Relaxed structures from a DFT study of the aqueous equilibrium [Ce(C3H3O4)(H2O)7]²⁺ + H2O ⇌ [Ce(C3H2O4)(H2O)8]⁺ + H⁺; ligand, in any protonation state: malonate

They can include metastable forms and fragments. Learned potentials proposed many of the starting structures.

A dissolved species (3 C, 1 Ce, 19 H and 12 O atoms, charge +2, doublet), relaxed in B3LYP-D4 in a continuum of water:
35
pbc="F F F"
Ce 0.903 0.133 0.152
O -2.19 -1.828 -1.752
C -3.38 -1.809 -1.303
O -4.329 -2.479 -1.753
C -3.69 -0.908 -0.077
C -2.59 0.073 0.179
O -1.567 -0.22 0.805
O -2.755 1.254 -0.376
H -4.647 -0.398 -0.243
H -3.785 -1.575 0.793
O 0.332 1.273 2.427
O -0.349 2.478 -0.228
O 2.243 1.52 -1.576
O 3.044 1.14 1.249
O 1.515 -1.437 2.125
O 2.887 -1.257 -0.736
O -0.32 0.113 -2.112
O 0.168 -2.292 -0.42
H -1.923 1.801 -0.272
H -0.618 1.432 2.543
H 0.761 2.125 2.601
H -0.227 3.122 0.489
H -0.15 2.956 -1.05
H 3.195 1.335 -1.61
H 2.172 2.482 -1.474
H 3.046 1.178 2.219
H 3.288 2.032 0.956
H 2.165 -2.129 1.925
H 1.841 -0.999 2.926
H 2.718 -2.212 -0.741
H 3.729 -1.143 -0.267
H 0.238 -0.135 -2.865
H -1.057 -0.548 -2.086
H -0.736 -2.231 -0.817
H 0.07 -2.846 0.369

A dissolved species (3 C, 1 Ce, 17 H and 11 O atoms, charge +2, doublet), relaxed in B3LYP-D4 in a continuum of water:
32
pbc="F F F"
Ce -0.214 0.11 -0.861
O -0.566 1.198 1.489
C 0.17 0.378 2.09
O 0.77 -0.55 1.448
C 0.334 0.483 3.594
C 1.347 -0.42 4.278
O 1.6 -0.303 5.467
O 1.938 -1.352 3.548
H 0.565 1.526 3.859
H -0.649 0.273 4.05
O -0.068 -2.495 -0.827
O 1.469 2.066 -0.51
O 2.124 -0.665 -1.665
O -2.316 -0.906 0.302
O -1.944 2 -1.148
O 0.265 1.308 -3.12
O -1.799 -0.827 -2.697
H 1.612 -1.259 2.595
H 0.473 -2.827 -0.093
H 0.308 -2.904 -1.623
H 2.207 2.112 -1.138
H 1.875 2.13 0.369
H 2.155 -1.477 -2.196
H 2.656 -0.016 -2.153
H -2.895 -1.438 -0.266
H -2.897 -0.248 0.715
H -2.697 1.786 -1.722
H -2.336 2.311 -0.317
H 0.534 0.728 -3.85
H -0.472 1.833 -3.47
H -1.43 -0.824 -3.595
H -2.12 -1.731 -2.553

A dissolved species (3 C, 1 Ce, 15 H and 10 O atoms, charge +2, doublet), relaxed in B3LYP-D4 in a continuum of water:
29
pbc="F F F"
Ce -0.506 -0.334 -1.016
O -0.912 1.527 0.347
C -0.404 2.343 1.193
O -0.034 3.495 0.926
C -0.258 1.839 2.642
C 1.191 1.675 3.023
O 1.776 2.323 3.864
O 1.806 0.701 2.319
H -0.761 0.869 2.754
H -0.705 2.574 3.321
O 1.83 0.625 -0.637
O -2.442 -1.882 -0.378
O -2.437 0.493 -2.465
O 0.148 -1.395 1.209
O 0.446 -2.614 -1.718
O 0.5 0.065 -3.352
H 2.732 0.606 2.616
H 1.987 0.73 0.32
H 2.588 0.124 -0.977
H -2.944 -2.303 -1.094
H -2.248 -2.591 0.257
H -2.696 -0.056 -3.223
H -3.267 0.709 -2.009
H 0.777 -0.824 1.692
H 0.571 -2.266 1.151
H 1.325 -2.629 -2.13
H 0.462 -3.316 -1.048
H 0.039 -0.324 -4.113
H 1.435 -0.164 -3.474

A dissolved species (3 C, 1 Ce, 15 H and 10 O atoms, charge +2, doublet), relaxed in B3LYP-D4 in a continuum of water:
29
pbc="F F F"
Ce -0.634 -0.313 -0.921
O -0.801 1.707 0.254
C -0.178 2.392 1.141
O 0.346 3.495 0.937
C -0.102 1.785 2.556
C 1.325 1.538 2.971
O 1.937 2.17 3.806
O 1.888 0.508 2.304
H -0.655 0.839 2.59
H -0.54 2.501 3.263
O 1.818 0.368 -0.633
O -2.734 -1.285 0.201
O -2.493 -0.567 -2.693
O 0.06 -1.483 1.244
O 0.465 -2.405 -1.912
O 0.153 0.775 -3.103
H 2.802 0.364 2.618
H 2.012 0.472 0.318
H 2.479 -0.258 -0.969
H -3.393 -1.776 -0.315
H -2.579 -1.811 1.002
H -2.273 -0.464 -3.633
H -3.087 -1.333 -2.646
H 0.762 -0.983 1.705
H 0.385 -2.395 1.174
H 0.853 -2.334 -2.799
H 1.136 -2.851 -1.37
H -0.047 0.346 -3.95
H 1.097 0.999 -3.138

A dissolved species (3 C, 1 Ce, 17 H and 11 O atoms, charge +2, doublet), relaxed in B3LYP-D4 in a continuum of water:
32
pbc="F F F"
Ce -0.391 0.966 0.455
O -0.147 -0.415 -1.509
C 0.856 -0.886 -2.136
O 1.942 -0.283 -2.29
C 0.701 -2.281 -2.73
C 0.675 -3.374 -1.687
O 0.308 -3.251 -0.53
O 1.09 -4.54 -2.176
H 1.496 -2.493 -3.456
H -0.267 -2.339 -3.257
O -2.933 0.775 -0.01
O -1.075 -1.445 1.068
O 1.65 -0.223 1.477
O -1.268 3.15 -0.599
O 1.614 1.934 -0.821
O -1.461 1.086 2.809
O 0.789 2.785 1.918
H -0.906 -1.739 1.976
H -3.369 0.009 0.397
H 1.242 3.483 1.418
H -2.076 3.539 -0.227
H 2.399 2.16 -0.299
H -0.864 1.006 3.571
H 1.47 -0.95 2.094
H 1.88 1.178 -1.417
H -0.588 -2.071 0.486
H 2.308 0.337 1.919
H -3.502 1.534 0.191
H -2.171 0.444 2.972
H 0.207 3.254 2.536
H 1.019 -5.231 -1.489
H -0.631 3.88 -0.654

A dissolved species (3 C, 1 Ce, 15 H and 10 O atoms, charge +2, doublet), relaxed in B3LYP-D4 in a continuum of water:
29
pbc="F F F"
Ce -0.196 -0.67 0.689
O -0.404 1.86 0.406
C 0.116 1.893 -0.74
O 0.561 0.827 -1.281
C 0.234 3.214 -1.472
C 0.561 3.185 -2.957
O 0.472 4.188 -3.646
O 0.971 2.039 -3.476
H 1.042 3.785 -0.98
H -0.682 3.804 -1.322
O 2.28 -0.463 1.266
O -0.028 -2.997 1.764
O 0.975 -2.169 -1.025
O -2.454 -1.021 1.881
O -2.039 -0.858 -1.076
O -0.041 0.28 3.097
H 0.934 1.334 -2.756
H 2.553 -0.623 2.184
H 2.906 -0.959 0.714
H 0.646 -3.613 1.437
H -0.843 -3.52 1.843
H 1.093 -1.758 -1.896
H 0.561 -3.03 -1.201
H -2.426 -1.086 2.849
H -3.021 -1.752 1.587
H -2.777 -1.465 -0.906
H -1.76 -1.033 -1.989
H 0.137 -0.363 3.801
H 0.63 0.973 3.207

A dissolved species (3 C, 1 Ce, 13 H and 9 O atoms, charge +2, doublet), relaxed in B3LYP-D4 in a continuum of water:
26
pbc="F F F"
Ce -1.016 0.46 0.455
O 0.952 0.778 -1.118
C 1.775 0.315 -0.275
O 1.452 0.186 0.944
C 3.123 -0.191 -0.742
C 3.044 -1.658 -1.1
O 2.035 -2.344 -1.043
O 4.215 -2.141 -1.498
H 3.88 -0.073 0.048
H 3.465 0.36 -1.631
O -0.854 0.192 2.961
O -1.993 1.518 -1.645
O -1.633 2.786 1.252
O -0.654 -1.952 -0.262
O -3.327 -0.597 0.476
H 4.129 -3.089 -1.721
H -1.586 0.472 3.535
H -0.04 0.464 3.415
H -2.875 1.921 -1.59
H -1.441 2.16 -2.12
H -1.85 2.935 2.186
H -2.262 3.322 0.742
H -1.23 -2.287 -0.968
H 0.268 -2.126 -0.559
H -4.099 -0.026 0.328
H -3.479 -1.386 -0.069

A dissolved species (3 C, 1 Ce, 17 H and 11 O atoms, charge +2, doublet), relaxed in B3LYP-D4 in a continuum of water:
32
pbc="F F F"
Ce -0.393 0.963 0.467
O -0.145 -0.388 -1.515
C 0.859 -0.849 -2.15
O 1.949 -0.249 -2.283
C 0.696 -2.227 -2.782
C 0.651 -3.348 -1.771
O 0.303 -3.249 -0.605
O 1.025 -4.51 -2.298
H 1.494 -2.427 -3.507
H -0.268 -2.262 -3.319
O -2.948 0.748 0.177
O -1.044 -1.466 1.04
O 1.657 -0.211 1.487
O -1.336 3.083 -0.66
O 1.615 1.957 -0.79
O -1.36 0.993 2.881
O 0.723 2.82 1.925
H -0.855 -1.774 1.939
H -3.362 0.012 0.654
H 1.213 3.492 1.424
H -2.153 3.468 -0.303
H 2.397 2.18 -0.263
H -0.71 0.998 3.602
H 1.477 -0.939 2.103
H 1.886 1.207 -1.391
H -0.565 -2.081 0.438
H 2.325 0.342 1.923
H -3.505 1.522 0.359
H -1.973 0.271 3.094
H 0.118 3.32 2.496
H 0.944 -5.219 -1.63
H -0.715 3.823 -0.745

A dissolved species (3 C, 1 Ce, 17 H and 11 O atoms, charge +2, doublet), relaxed in B3LYP-D4 in a continuum of water:
32
pbc="F F F"
Ce -0.991 -0.161 -0.081
O 1.347 -0.701 0.366
C 2.364 -0.824 -0.386
O 2.374 -1.441 -1.475
C 3.668 -0.174 0.085
C 3.467 0.715 1.282
O 2.906 1.895 0.969
O 3.77 0.428 2.423
H 4.088 0.404 -0.751
H 4.377 -0.972 0.346
O -0.249 -1.749 -1.933
O -2.965 1.441 0.464
O -1.022 -2.296 1.377
O 0.26 2.073 -0.203
O -0.724 0.611 2.376
O -1.648 0.964 -2.306
O -3.159 -1.467 -0.627
H 2.798 2.432 1.778
H -0.495 -1.514 -2.84
H 0.749 -1.73 -1.895
H -3.735 1.422 -0.126
H -3.327 1.405 1.364
H -0.234 -2.859 1.298
H -1.778 -2.892 1.259
H 0.295 2.483 -1.081
H 1.187 2.008 0.099
H -0.981 1.525 2.573
H -1.14 0.069 3.065
H -2.21 1.752 -2.237
H -2.086 0.392 -2.957
H -3.055 -2.28 -1.146
H -3.85 -0.959 -1.08

A dissolved species (3 C, 1 Ce, 19 H and 12 O atoms, charge +2, doublet), relaxed in B3LYP-D4 in a continuum of water:
35
pbc="F F F"
Ce -0.255 -1.077 0.093
O 1.314 5.211 0.028
C 1.206 4.01 -0.118
O 0.12 3.454 -0.677
C 2.269 3.007 0.264
C 1.69 1.745 0.908
O 1.432 0.77 0.139
O 1.48 1.758 2.144
H 2.972 3.504 0.942
H 2.794 2.736 -0.666
O -2.29 -1.15 -1.6
O -0.241 -3.167 -1.496
O 2.154 -2.031 0.071
O -1.515 1.19 0.23
O 0.554 -0.195 -2.248
O 0.099 -0.47 2.55
O -0.202 -3.317 1.453
O -2.515 -1.448 1.378
H -2.282 -0.522 -2.339
H -0.725 -0.296 3.031
H 2.8 -1.448 -0.358
H 0.593 -3.359 -1.952
H 1.044 0.594 -1.952
H -0.807 -3.358 2.211
H -3.141 -0.709 1.313
H -2.342 1.202 -0.276
H -0.45 -4.064 0.886
H -0.994 1.946 -0.101
H -0.097 0.124 -2.891
H 2.303 -2.91 -0.312
H -3.019 -2.232 1.108
H -0.894 -3.026 -2.201
H 0.606 0.393 2.533
H -3.147 -1.02 -1.166
H -0.513 4.154 -0.93

A dissolved species (3 C, 1 Ce, 19 H and 12 O atoms, charge +2, doublet), relaxed in B3LYP-D4 in a continuum of water:
35
pbc="F F F"
Ce 0.748 0.474 0.556
O -0.693 0.254 -1.415
C -1.934 0.448 -1.609
O -2.589 1.402 -1.129
C -2.651 -0.573 -2.485
C -2.636 -1.968 -1.912
O -3.248 -2.841 -2.703
O -2.139 -2.301 -0.844
H -3.699 -0.288 -2.658
H -2.158 -0.618 -3.47
O 2.577 2.051 1.571
O 1.345 2.481 -1.05
O -1.433 -0.691 1.377
O 2.269 -1.029 2.107
O 0.287 0.841 3.13
O -1.024 2.338 0.838
O 0.78 -2 -0.369
O 2.963 -0.026 -0.732
H -3.236 -3.728 -2.294
H 3.281 1.603 2.067
H 3.035 2.621 0.933
H 2.118 2.241 -1.587
H 0.627 2.606 -1.69
H -1.332 -1.242 2.168
H -1.77 -1.287 0.676
H 2.762 -1.736 1.662
H 1.812 -1.463 2.845
H -0.441 1.477 3.22
H 1.036 1.251 3.589
H -0.689 3.23 0.661
H -1.663 2.135 0.098
H 1.014 -2.654 0.308
H -0.133 -2.22 -0.633
H 3.033 -0.963 -0.977
H 3.782 0.175 -0.25

A dissolved species (3 C, 1 Ce, 17 H and 11 O atoms, charge +2, doublet), relaxed in B3LYP-D4 in a continuum of water:
32
pbc="F F F"
Ce -1.014 0.054 -0.175
O 1.258 -0.668 -0.623
C 2.008 -1.487 0.003
O 1.756 -2.699 0.158
C 3.3 -0.924 0.606
C 3.202 0.562 0.819
O 4.007 1.28 0.052
O 2.434 1.079 1.624
H 3.48 -1.407 1.577
H 4.135 -1.171 -0.066
O -0.962 -2.499 0.374
O -0.033 -0.133 2.219
O 0.108 2.287 0.469
O -2.518 -1.108 -1.907
O -2.793 1.891 -0.567
O -3.052 -0.499 1.315
O -0.41 1.069 -2.465
H -1.485 -3.049 -0.229
H 0.541 1.183 -2.626
H 0.993 2.114 0.847
H 0.892 0.195 2.188
H -3.474 1.707 -1.234
H -3.274 -1.599 -1.546
H -3.161 -1.439 1.527
H -2.887 -0.548 -2.61
H -2.461 2.778 -0.779
H 0.022 -1.046 2.542
H -0.814 1.921 -2.694
H -0.019 -2.767 0.236
H 3.888 2.232 0.236
H -3.921 -0.2 1.002
H 0.254 2.893 -0.274

A dissolved species (3 C, 1 Ce, 15 H and 10 O atoms, charge +2, doublet), relaxed in B3LYP-D4 in a continuum of water:
29
pbc="F F F"
Ce 0.877 0.048 0.572
O -0.121 -1.042 -1.475
C -1.196 -1.372 -0.887
O -1.274 -1.377 0.374
C -2.423 -1.664 -1.727
C -3.052 -0.381 -2.222
O -4.009 -0.601 -3.117
O -2.749 0.742 -1.851
H -2.158 -2.28 -2.599
H -3.183 -2.205 -1.143
O 1.621 -1.825 2.141
O -0.343 0.49 2.804
O 2.574 1.397 1.954
O 1.884 1.692 -1.138
O -0.899 1.796 -0.02
O 2.949 -1.102 -0.461
H -4.405 0.248 -3.396
H 2.519 -2.191 2.087
H 1.431 -1.728 3.088
H -0.294 1.402 3.133
H -1.289 0.272 2.799
H 2.656 2.346 1.769
H 2.534 1.324 2.921
H 2.852 1.757 -1.173
H 1.563 2.607 -1.104
H -1.415 2.068 0.755
H -1.559 1.447 -0.662
H 3.8 -0.946 -0.021
H 3.109 -0.922 -1.401

A dissolved species (3 C, 1 Ce, 17 H and 11 O atoms, charge +2, doublet), relaxed in B3LYP-D4 in a continuum of water:
32
pbc="F F F"
Ce 0.628 -0.313 -0.602
O -1.709 0.738 -0.376
C -1.936 0.194 0.745
O -1.188 -0.72 1.193
C -3.072 0.702 1.612
C -2.557 1.659 2.662
O -3.512 2.059 3.493
O -1.402 2.045 2.754
H -3.827 1.23 1.011
H -3.569 -0.135 2.126
O -0.364 0.079 -2.993
O 1.312 -2.293 0.937
O 1.602 1.836 -1.683
O 0.937 1.433 1.305
O 2.118 -1.678 -2.236
O -0.774 -2.392 -1.316
O 3.162 -0.07 0.029
H -3.145 2.687 4.146
H 0.092 -0.371 -3.722
H -1.297 -0.172 -3.08
H 2.145 -2.143 1.413
H 0.648 -2.451 1.628
H 2.565 1.925 -1.598
H 1.412 1.944 -2.628
H 0.129 1.668 1.814
H 1.296 2.274 0.983
H 2.886 -1.21 -2.599
H 1.661 -2.055 -3.005
H -0.66 -3.156 -0.729
H -0.569 -2.725 -2.205
H 3.684 -0.887 0.005
H 3.301 0.296 0.917

A dissolved species (3 C, 1 Ce, 15 H and 10 O atoms, charge +2, doublet), relaxed in B3LYP-D4 in a continuum of water:
29
pbc="F F F"
Ce -0.506 -0.494 -1.066
O 0.01 1.445 0.283
C 1.111 1.944 0.687
O 2.176 1.937 0.031
C 1.112 2.562 2.079
C 1.299 1.522 3.155
O 1.258 0.312 2.99
O 1.515 2.066 4.348
H 1.91 3.312 2.178
H 0.151 3.063 2.276
O -2.268 -2.327 -0.666
O 1.715 0.265 -1.98
O 0.33 -1.466 1.085
O -2.691 0.885 -0.988
O 0.591 -2.595 -2.065
O -1.492 -0.584 -3.423
H -3.527 0.394 -0.939
H 1.555 -2.675 -1.979
H -1.373 -1.405 -3.928
H -2.571 -2.456 0.247
H 0.923 -2.233 1.084
H 2.032 0.923 -1.294
H 2.413 -0.402 -2.073
H -2.729 1.533 -0.266
H -3.075 -2.295 -1.204
H -2.421 -0.331 -3.547
H 0.705 -0.818 1.727
H 1.614 1.366 5.022
H 0.234 -3.45 -1.775

A dissolved species (3 C, 1 Ce, 13 H and 9 O atoms, charge +2, doublet), relaxed in B3LYP-D4 in a continuum of water:
26
pbc="F F F"
Ce 0.54 -0.573 0.494
O -0.243 0.745 -1.522
C -1.268 1.393 -1.727
O -1.592 1.803 -2.94
C -2.244 1.817 -0.669
C -2.649 0.735 0.347
O -1.736 -0.055 0.773
O -3.827 0.714 0.73
H -1.741 2.612 -0.088
H -3.135 2.256 -1.13
O 2.675 -0.118 -0.844
O 0.956 1.836 1.208
O -0.031 -2.645 1.886
O 0.133 -2.348 -1.289
O 2.346 -0.834 2.309
H 0.443 2.523 0.751
H 3.21 -0.893 -1.082
H 0.58 -3.205 -1.198
H 2.054 -1.065 3.206
H -0.845 -3.124 1.663
H 0.255 -2.086 -2.215
H 0.645 -3.328 2.025
H 0.892 2.048 2.153
H 2.964 -0.094 2.42
H 2.532 0.36 -1.677
H -0.912 1.525 -3.586

A dissolved species with 12 outer waters (3 C, 1 Ce, 43 H and 24 O atoms, charge +2, doublet), relaxed in B3LYP-D4 in a continuum of water:
71
pbc="F F F"
Ce -0.368 0.496 0.309
O -2.051 0.289 -1.451
C -3.212 0.362 -1.95
O -3.677 1.366 -2.537
C -4.117 -0.876 -1.81
C -3.298 -2.134 -1.929
O -3.13 -2.538 -3.164
O -2.786 -2.7 -0.96
H -4.571 -0.833 -0.809
H -4.904 -0.848 -2.572
O 0.959 2.505 1.274
O 0.501 1.905 -1.778
O -2.336 -0.947 1.165
O 0.83 -0.887 2.2
O -1.212 1.16 2.748
O -1.685 2.812 0.195
O -0.092 -1.925 -0.762
O 2.124 -0.144 -0.339
H -2.446 -3.296 -3.249
H 1.525 2.152 1.991
H 1.578 2.912 0.628
H 0.887 1.285 -2.438
H -0.242 2.384 -2.208
H -2.191 -1.36 2.038
H -2.592 -1.659 0.541
H 1.287 -1.673 1.815
H 0.189 -1.221 2.865
H -2.074 1.635 2.68
H -0.627 1.697 3.336
H -1.071 3.428 0.627
H -1.761 3.12 -0.743
H 0.54 -2.451 -0.224
H -0.946 -2.401 -0.757
H 2.214 -0.091 -1.317
H 2.839 0.424 0.032
O -1.79 3.245 -2.479
H -2.017 4.052 -2.963
H -2.541 2.598 -2.605
O -3.607 2.357 2.087
H -3.087 2.646 1.303
H -3.879 3.175 2.528
O 0.531 2.357 4.515
H 1.37 2.032 4.122
H 0.592 3.323 4.469
O 2.587 1.066 3.094
H 3.251 1.192 2.384
H 2.049 0.288 2.814
O 4.1 -4.487 1.296
H 4.462 -4.334 2.184
H 4.873 -4.455 0.711
O 2.595 3.342 -0.789
H 1.87 2.919 -1.315
H 2.632 4.271 -1.062
O -1.287 -4.286 -3.603
H -1.185 -4.984 -2.937
H -0.474 -3.728 -3.525
O 0.837 -2.541 -3.247
H 1.621 -3.099 -3.119
H 0.529 -2.319 -2.331
O 2.099 -2.708 0.663
H 2.462 -1.904 0.233
H 2.848 -3.316 0.866
O 1.93 0.012 -3.122
H 1.577 -0.879 -3.351
H 2.64 0.197 -3.754
O 4.048 1.528 0.717
H 3.735 2.29 0.181
H 4.971 1.379 0.46
O -1.387 -1.328 3.777
H -1.604 -1.5 4.704
H -1.434 -0.348 3.647

A dissolved species with 12 outer waters (3 C, 1 Ce, 43 H and 24 O atoms, charge +2, doublet), relaxed in B3LYP-D4 in a continuum of water:
71
pbc="F F F"
Ce 0.478 0.884 0.226
O -0.72 0.392 -1.945
C -1.88 0.624 -2.389
O -2.492 1.718 -2.244
C -2.567 -0.502 -3.158
C -2.661 -1.787 -2.372
O -2.999 -2.834 -3.077
O -2.454 -1.844 -1.156
H -3.587 -0.215 -3.455
H -2.004 -0.703 -4.084
O 1.943 2.642 1.495
O 1.245 2.722 -1.598
O -1.811 -0.083 0.855
O 1.976 -0.612 1.82
O -0.161 1.247 2.727
O -1.334 2.744 0.042
O 0.44 -1.669 -0.495
O 2.852 0.609 -0.861
H -3.059 -3.678 -2.5
H 2.847 2.267 1.583
H 2.048 3.503 1.029
H 1.916 2.228 -2.094
H 0.572 3.045 -2.246
H -1.915 -0.677 1.633
H -2.132 -0.619 0.099
H 2.454 -1.366 1.404
H 1.436 -1.027 2.532
H -1.019 1.738 2.785
H 0.517 1.888 2.995
H -1.073 3.682 -0.147
H -1.839 2.456 -0.759
H 0.486 -2.369 0.202
H -0.431 -1.77 -0.914
H 2.98 -0.278 -1.264
H 3.526 0.698 -0.157
O -2.028 -3.872 0.686
H -2.138 -3.144 0.036
H -1.059 -3.977 0.782
O -2.522 2.608 2.504
H -2.546 3.49 2.904
H -2.226 2.752 1.572
O 0.421 -2.071 3.57
H 0.583 -2.306 4.495
H -0.56 -2.016 3.458
O 3.323 -2.804 0.729
H 3.344 -2.63 -0.239
H 4.232 -3.01 0.992
O -3.165 -5.008 -1.646
H -2.737 -4.833 -0.777
H -2.663 -5.739 -2.04
O 4.164 1.024 1.597
H 3.548 0.362 1.982
H 4.98 0.986 2.117
O -0.803 3.775 -3.063
H -1.49 3.095 -2.875
H -0.81 3.911 -4.022
O 1.989 4.865 -0.145
H 2.783 5.361 -0.395
H 1.879 4.151 -0.821
O -0.729 5.314 -0.702
H 0.228 5.371 -0.492
H -0.755 5.004 -1.631
O 2.775 -1.969 -1.813
H 1.825 -1.96 -1.539
H 2.813 -2.341 -2.706
O -2.172 -2.026 2.785
H -2.245 -2.773 2.143
H -2.973 -2.053 3.33
O 0.761 -3.701 1.349
H 1.72 -3.651 1.147
H 0.677 -3.236 2.212

A dissolved species with 12 outer waters (3 C, 1 Ce, 41 H and 23 O atoms, charge +2, doublet), relaxed in B3LYP-D4 in a continuum of water:
68
pbc="F F F"
Ce 0.519 -0.605 0.996
O 0.036 -0.018 3.44
C 1.235 -0.052 3.819
O 2.153 -0.487 3.049
C 1.597 0.418 5.214
C 3.018 0.909 5.431
O 3.317 1.599 6.393
O 3.934 0.533 4.553
H 0.892 1.187 5.554
H 1.463 -0.45 5.886
O 0.749 -3.082 1.308
O 1.969 1.464 0.761
O 2.621 -1.333 -0.196
O -1.91 -1.345 1.546
O -1.017 1.41 0.35
O 0.777 1.666 -1.887
O -0.355 -0.958 -1.448
H 3.47 0.027 3.812
H 1.018 -3.564 0.494
H -0.017 -3.546 1.724
H 1.724 1.896 -0.077
H 1.8 2.116 1.492
H 2.533 -2.243 -0.555
H 2.893 -0.752 -0.952
H -2.399 -1.586 0.743
H -2.433 -0.604 1.961
H -0.569 1.831 -0.409
H -1.932 1.174 0.041
H 0.338 0.793 -1.87
H 0.514 2.061 -2.748
H 0.171 -1.542 -2.062
H -1.233 -1.365 -1.374
O -0.061 2.494 -4.41
H 0.597 2.474 -5.123
H -0.541 3.329 -4.53
O -1.318 2.804 2.655
H -1.199 2.41 1.754
H -1.755 3.656 2.507
O 1.439 3.026 2.901
H 1.71 3.954 2.85
H 0.452 3.042 2.912
O -0.693 -1.984 -5.279
H -1.131 -1.181 -4.908
H -1.402 -2.636 -5.386
O -3.341 0.738 2.525
H -2.7 1.444 2.755
H -3.666 0.999 1.643
O -3.894 1.614 -2.97
H -3.123 1.164 -3.392
H -3.752 2.56 -3.125
O -1.67 0.271 -3.963
H -1.315 -0.047 -3.114
H -1.09 1.032 -4.198
O 1.035 -2.402 -3.232
H 0.431 -2.347 -4.021
H 1.824 -1.892 -3.473
O 1.853 -3.886 -1.073
H 2.416 -4.649 -1.272
H 1.51 -3.561 -1.935
O -3.558 0.846 -0.383
H -3.722 1.181 -1.304
H -3.75 -0.103 -0.432
O 3.244 0.412 -2.185
H 2.408 0.936 -2.164
H 3.273 0.018 -3.071
O -1.473 -3.831 2.7
H -2.107 -4.478 2.355
H -1.808 -2.956 2.401

A dissolved species with 12 outer waters (3 C, 1 Ce, 41 H and 23 O atoms, charge +2, doublet), relaxed in B3LYP-D4 in a continuum of water:
68
pbc="F F F"
Ce 0.025 -0.098 0.658
O -0.092 1.065 3.127
C 0.504 0.107 3.674
O 0.978 -0.853 2.982
C 0.679 0.099 5.181
C 1.102 -1.201 5.845
O 1.067 -1.336 7.059
O 1.534 -2.176 5.064
H 1.457 0.847 5.421
H -0.241 0.46 5.663
O -0.094 -2.733 0.87
O 1.908 1.579 1.092
O 2.232 -1.117 -0.132
O -2.097 -0.789 1.997
O -1.573 1.948 0.529
O 0.533 0.961 -1.649
O -1.678 -1.032 -1.117
H 1.441 -1.871 4.103
H 0.365 -3.018 1.675
H 0.423 -3.111 0.109
H 2.546 1.601 0.35
H 1.694 2.525 1.293
H 2.077 -1.928 -0.672
H 2.777 -0.504 -0.663
H -2.682 -1.457 1.592
H -2.651 -0.06 2.331
H -2.235 1.765 -0.182
H -2.081 2.002 1.373
H 0.682 0.395 -2.443
H -0.043 1.691 -1.982
H -1.25 -1.48 -1.891
H -2.218 -1.732 -0.685
O -0.171 1.992 -5.127
H 0.426 2.623 -5.557
H -0.47 2.438 -4.301
O -1.11 2.91 -2.696
H -1.923 2.429 -2.422
H -0.966 3.595 -2.008
O -0.666 4.365 -0.327
H -1.31 5.064 -0.137
H -1.051 3.537 0.06
O 3.263 1.22 -1.299
H 2.366 1.362 -1.672
H 3.886 1.694 -1.869
O -0.422 -2.315 -3.162
H 0.065 -1.603 -3.648
H -0.941 -2.798 -3.822
O -2.792 -2.986 0.469
H -3.26 -3.816 0.296
H -1.858 -3.216 0.674
O -3.046 1.243 -1.652
H -2.662 0.334 -1.565
H -4.008 1.139 -1.698
O 0.975 -0.232 -4.1
H 0.614 0.563 -4.574
H 1.904 -0.312 -4.361
O -2.694 1.768 3.015
H -1.787 1.66 3.379
H -3.143 2.428 3.563
O 1.327 4.195 1.577
H 2.089 4.76 1.381
H 0.666 4.394 0.872
O 2.42 -5.832 -1.882
H 2.075 -6.535 -1.309
H 3.381 -5.861 -1.748
O 1.308 -3.375 -1.323
H 0.715 -3.13 -2.072
H 1.707 -4.252 -1.53
